Relaxed surfaces of LaInPt4 (F-43m)

Miller indices refer to the conventional cell with roughly a = 7.7 Å. A slab's termination, or an adsorbate's site, needn't be the most stable one. Unless it was free, the lattice is the bulk crystal's, which may come from another functional.

A (100) slab with O added as an adsorbate (6 In, 6 La, 1 O and 24 Pt atoms), relaxed in RPBE with the first 19 atoms held:
37
Lattice="7.8046 0 0 0 7.8046 0 0 0 27.3468" pbc="T T F"
La 0 0 6.93
Pt 7.141 2.765 7.648
Pt 0.663 5.039 7.648
Pt 5.033 0.687 7.708
Pt 2.772 7.118 7.708
In 2.383 2.353 7.96
In 5.422 5.451 7.96
Pt 4.921 2.968 9.326
Pt 2.883 4.836 9.326
Pt 6.86 1.022 9.742
Pt 0.945 6.783 9.742
La 3.902 0 10.43
La 0 3.902 10.408
Pt 3.015 2.869 11.347
Pt 4.79 4.936 11.347
Pt 1.044 0.894 11.597
Pt 6.76 6.91 11.597
In 5.804 1.951 12.423
In 2.001 5.853 12.423
Pt 1.014 3.023 13.322
Pt 6.73 4.807 13.286
Pt 3.032 1.012 13.4
Pt 4.781 6.749 13.356
La 0.003 0.023 14.534
La 3.863 3.879 14.539
Pt 6.754 2.962 15.223
Pt 0.818 4.985 15.234
Pt 4.986 0.845 15.273
Pt 2.93 6.754 15.258
Pt 2.653 4.662 17.212
Pt 7.005 1.191 17.258
Pt 4.537 2.607 17.253
Pt 1.236 7.124 17.295
In 1.823 2.044 17.583
La 6.901 4.73 17.849
In 4.131 7.513 17.755
O 5.527 6.112 18.499

A (100) slab with O added as an adsorbate (6 In, 6 La, 1 O and 24 Pt atoms), relaxed in RPBE with the first 19 atoms held:
37
Lattice="7.8046 0 0 0 7.8046 0 0 0 27.3468" pbc="T T F"
La 0 0 6.93
Pt 7.141 2.765 7.648
Pt 0.663 5.039 7.648
Pt 5.033 0.687 7.708
Pt 2.772 7.118 7.708
In 2.383 2.353 7.96
In 5.422 5.451 7.96
Pt 4.921 2.968 9.326
Pt 2.883 4.836 9.326
Pt 6.86 1.022 9.742
Pt 0.945 6.783 9.742
La 3.902 0 10.43
La 0 3.902 10.408
Pt 3.015 2.869 11.347
Pt 4.79 4.936 11.347
Pt 1.044 0.894 11.597
Pt 6.76 6.91 11.597
In 5.804 1.951 12.423
In 2.001 5.853 12.423
Pt 1.1 3.024 13.209
Pt 6.792 4.726 13.216
Pt 4.694 6.83 13.314
Pt 3.01 1.112 13.365
La 4.215 4.223 14.912
La 7.355 7.364 14.855
Pt 6.974 2.745 15.099
Pt 1.013 4.784 15.187
Pt 2.743 6.935 15.219
Pt 4.811 1.032 15.308
O 5.808 5.725 16.225
Pt 6.815 1.281 17.371
In 1.666 2.135 17.376
Pt 2.539 4.8 17.41
Pt 1.167 7.234 17.412
Pt 4.364 2.625 17.463
La 6.902 4.643 17.631
In 4.226 7.308 17.643

A (100) slab with O added as an adsorbate (6 In, 6 La, 1 O and 24 Pt atoms), relaxed in RPBE with the first 19 atoms held:
37
Lattice="7.8046 0 0 0 7.8046 0 0 0 27.3468" pbc="T T F"
La 0 0 6.93
Pt 7.141 2.765 7.648
Pt 0.663 5.039 7.648
Pt 5.033 0.687 7.708
Pt 2.772 7.118 7.708
In 2.383 2.353 7.96
In 5.422 5.451 7.96
Pt 4.921 2.968 9.326
Pt 2.883 4.836 9.326
Pt 6.86 1.022 9.742
Pt 0.945 6.783 9.742
La 3.902 0 10.43
La 0 3.902 10.408
Pt 3.015 2.869 11.347
Pt 4.79 4.936 11.347
Pt 1.044 0.894 11.597
Pt 6.76 6.91 11.597
In 5.804 1.951 12.423
In 2.001 5.853 12.423
Pt 3.02 1.042 13.335
Pt 1.05 3.003 13.338
Pt 6.791 4.782 13.344
Pt 4.789 6.765 13.362
La 0.006 0 14.56
La 3.92 3.908 14.563
Pt 4.914 0.969 15.173
Pt 2.857 6.885 15.176
Pt 6.904 2.864 15.326
Pt 0.987 4.868 15.326
Pt 4.822 2.851 17.193
Pt 3.349 5.153 17.218
Pt 1.038 6.883 17.233
Pt 6.568 0.552 17.265
In 3.661 0.245 17.661
In 6.149 5.54 17.729
La 0.908 3.046 17.885
O 7.452 4.278 18.889

A (100) slab (6 In, 6 La and 24 Pt atoms), relaxed in RPBE with the first 19 atoms held:
36
Lattice="7.8046 0 0 0 7.8046 0 0 0 27.3468" pbc="T T F"
La 0 0 6.93
Pt 7.141 2.765 7.648
Pt 0.663 5.039 7.648
Pt 5.033 0.687 7.708
Pt 2.772 7.118 7.708
In 2.383 2.353 7.96
In 5.422 5.451 7.96
Pt 4.921 2.968 9.326
Pt 2.883 4.836 9.326
Pt 6.86 1.022 9.742
Pt 0.945 6.783 9.742
La 3.902 0 10.43
La 0 3.902 10.408
Pt 3.015 2.869 11.347
Pt 4.79 4.936 11.347
Pt 1.044 0.894 11.597
Pt 6.76 6.91 11.597
In 5.804 1.951 12.423
In 2.001 5.853 12.423
Pt 1.041 3.009 13.245
Pt 6.761 4.798 13.249
Pt 3.014 1.032 13.504
Pt 4.795 6.772 13.508
La 0.004 0.005 14.436
La 3.898 3.9 14.41
Pt 6.855 2.878 15.097
Pt 0.942 4.925 15.103
Pt 4.92 0.932 15.534
Pt 2.885 6.868 15.528
In 2.389 1.54 16.898
In 5.443 6.243 16.853
Pt 5.042 3.227 17.133
Pt 2.768 4.577 17.13
Pt 7.151 1.147 17.198
Pt 0.656 6.667 17.197
La 0.008 3.903 17.918
